Relaxed structures: P42/nmc ZrO2(001) on F-43m BeSe(100)

2 cells of ZrO2(001) on 2 of BeSe(100), with [1-10] along [001]; the film is strained by +1.4% and +1.4% in the plane and −0.4% along its normal. The learned potential PET-MAD placed the film on the substrate, for up to three pairs of terminations. DFT then relaxed up to 6 Å on each side of the interface, with the rest of the substrate held and the rest of the film rigid, and the same atoms of each slab alone.

The interface (14 Be, 28 O, 14 Se and 14 Zr atoms), relaxed in r2SCAN+rVV10:
70
Lattice="3.6455 3.6455 0 -3.6455 3.6455 0 0 0 48" pbc="T T F"
Be -1.81 5.47 6.579
Se -1.821 3.479 6.654
Se 1.823 3.814 6.654
Be -3.644 3.646 7.99
Be 0.001 3.641 7.992
Se 0.007 1.82 9.299
Se -0.006 5.467 9.296
Be -1.823 1.823 10.575
Be 1.823 1.823 10.585
Se -1.823 3.646 11.859
Se 1.823 3.646 11.859
Be 0 0 13.148
Be 0 3.646 13.148
Se 0 1.823 14.437
Se 0 5.468 14.437
Be -1.823 1.823 15.726
Be 1.823 1.823 15.726
Se -1.823 3.646 17.014
Se 1.823 3.646 17.014
Be 0.001 3.649 18.293
Be 3.643 3.646 18.307
Se -0.01 1.839 19.584
Se 0.003 5.456 19.588
Be -1.823 1.841 20.89
Be 1.814 1.839 20.861
Se 1.956 3.633 22.138
Se -1.967 3.678 22.184
Be 0.009 3.722 23.104
O 0.052 5.123 23.917
O -0.033 2.392 24.04
Zr 1.913 2.059 24.662
Zr -1.868 2.13 24.869
O 1.913 3.847 25.601
O -2.155 4.012 25.738
O -0.148 5.68 26.416
O -0.506 2.171 26.597
Zr 3.214 3.879 27.357
Zr -0.501 3.964 27.536
O 1.429 3.988 28.381
O -2.327 4.088 28.461
O -0.44 5.832 29.018
O -0.466 2.38 29.125
Zr -2.278 2.302 30.059
Zr 1.367 2.302 30.059
O -2.277 4.124 31.083
O 1.368 4.124 31.083
O -0.455 2.303 31.625
O -0.455 5.949 31.625
Zr -0.457 0.48 32.651
Zr -0.457 4.125 32.651
O -2.279 4.123 33.676
O 1.366 4.123 33.676
O -0.457 2.298 34.216
O -0.457 5.943 34.216
Zr -2.278 2.302 35.241
Zr 1.367 2.302 35.241
O -2.275 4.125 36.23
O 1.371 4.125 36.23
O -0.456 2.302 36.862
O -0.456 5.947 36.862
Zr -0.464 0.476 37.848
Zr -0.464 4.122 37.848
O -2.285 4.139 38.797
O 1.361 4.139 38.797
O -0.464 2.326 39.561
O -0.464 5.971 39.561
Zr -2.286 2.329 40.471
Zr 1.36 2.329 40.471
O -2.283 4.15 41.396
O 1.363 4.15 41.396

The strained slab of P42/nmc ZrO2(001) alone (28 O and 14 Zr atoms), relaxed in r2SCAN+rVV10:
42
Lattice="3.6455 3.6455 0 -3.6455 3.6455 0 0 0 30.72" pbc="T T F"
O -1.23 2.23 6.592
O -1.231 5.876 6.59
Zr 0.532 2.231 7.486
Zr 0.53 5.876 7.484
O -2.879 4.052 8.366
O 0.765 4.055 8.365
O -0.769 2.231 9.28
O -0.775 5.877 9.277
Zr -0.486 4.054 10.212
Zr 3.16 4.052 10.213
O -2.334 4.054 11.175
O 1.31 4.056 11.175
O -0.489 2.237 11.812
O -0.49 5.883 11.811
Zr 1.334 2.25 12.803
Zr 1.334 5.896 12.803
O -2.311 4.073 13.827
O 1.335 4.073 13.827
O -0.488 2.252 14.369
O -0.488 5.897 14.369
Zr -0.491 4.074 15.395
Zr 3.155 4.074 15.395
O -2.312 4.072 16.42
O 1.333 4.072 16.42
O -0.49 2.246 16.96
O -0.49 5.892 16.96
Zr 1.334 2.25 17.985
Zr 1.334 5.896 17.985
O -2.308 4.073 18.973
O 1.337 4.073 18.973
O -0.489 2.25 19.605
O -0.489 5.896 19.605
Zr -0.497 4.07 20.591
Zr 3.148 4.07 20.591
O -2.318 4.087 21.541
O 1.327 4.087 21.541
O -0.497 2.274 22.305
O -0.497 5.92 22.305
Zr 1.326 2.277 23.215
Zr 1.326 5.923 23.215
O -2.316 4.098 24.14
O 1.329 4.098 24.14
